Relaxed structures from a DFT study of the reaction HCOOH* → COOH* + H* on Mo(110) precovered with 10.7 F per nm²

They can include metastable forms and reference structures, such as a clean host or a free molecule. Learned potentials proposed many of the starting structures, and made any amorphous part.

A slab (F12Mo64), relaxed in rev-vdW-DF2 with the first 32 atoms held:
76
Lattice="10.9074 0 0 -3.6358 10.2836 0 0 0 22.5" pbc="T T F"
Mo 0 0 6
Mo 2.727 0 6
Mo 5.454 0 6
Mo 8.181 0 6
Mo -0.909 2.571 6
Mo 1.818 2.571 6
Mo 4.545 2.571 6
Mo 7.272 2.571 6
Mo -1.818 5.142 6
Mo 0.909 5.142 6
Mo 3.636 5.142 6
Mo 6.363 5.142 6
Mo -2.727 7.713 6
Mo 0 7.713 6
Mo 2.727 7.713 6
Mo 5.454 7.713 6
Mo 0.909 1.285 8.226
Mo 3.636 1.285 8.226
Mo 6.363 1.285 8.226
Mo 9.089 1.285 8.226
Mo 0 3.856 8.226
Mo 2.727 3.856 8.226
Mo 5.454 3.856 8.226
Mo 8.181 3.856 8.226
Mo -0.909 6.427 8.226
Mo 1.818 6.427 8.226
Mo 4.545 6.427 8.226
Mo 7.272 6.427 8.226
Mo -1.818 8.998 8.226
Mo 0.909 8.998 8.226
Mo 3.636 8.998 8.226
Mo 6.363 8.998 8.226
Mo 1.809 2.564 10.449
Mo 9.989 2.573 10.412
Mo -2.722 7.723 10.436
Mo 0.006 7.729 10.427
Mo 2.734 7.737 10.433
Mo 5.464 7.727 10.429
Mo 4.563 10.272 10.421
Mo 5.465 0 10.5
Mo 4.55 2.594 10.452
Mo 7.283 2.596 10.457
Mo -1.801 5.143 10.498
Mo 0.936 5.121 10.504
Mo 3.659 5.12 10.512
Mo 6.381 5.147 10.533
Mo -3.598 10.254 10.484
Mo -0.873 10.263 10.531
Mo 9.091 1.231 12.555
Mo 0.819 1.327 12.551
Mo 3.638 1.341 12.599
Mo 6.396 1.263 12.55
Mo 7.24 6.44 12.581
Mo -0.963 6.463 12.594
Mo 1.734 6.454 12.592
Mo 4.516 6.47 12.611
Mo 6.356 9.034 12.63
Mo 8.27 3.631 12.73
Mo 0.037 3.731 12.655
Mo 3.756 8.901 12.658
Mo 2.885 3.723 12.777
Mo 5.505 3.717 12.816
Mo -1.773 8.828 12.783
Mo 0.979 8.821 12.804
F 2.126 0.574 14.001
F 4.955 0.582 14.046
F 0.298 5.615 14.039
F 8.551 5.55 14.005
F 5.83 5.73 14.062
F 3.055 5.82 14.077
F 1.394 3.306 14.236
F 6.96 3.413 14.347
F 2.563 8.7 14.318
F 7.629 8.745 14.29
F 4.207 3.523 14.42
F -0.356 8.607 14.381
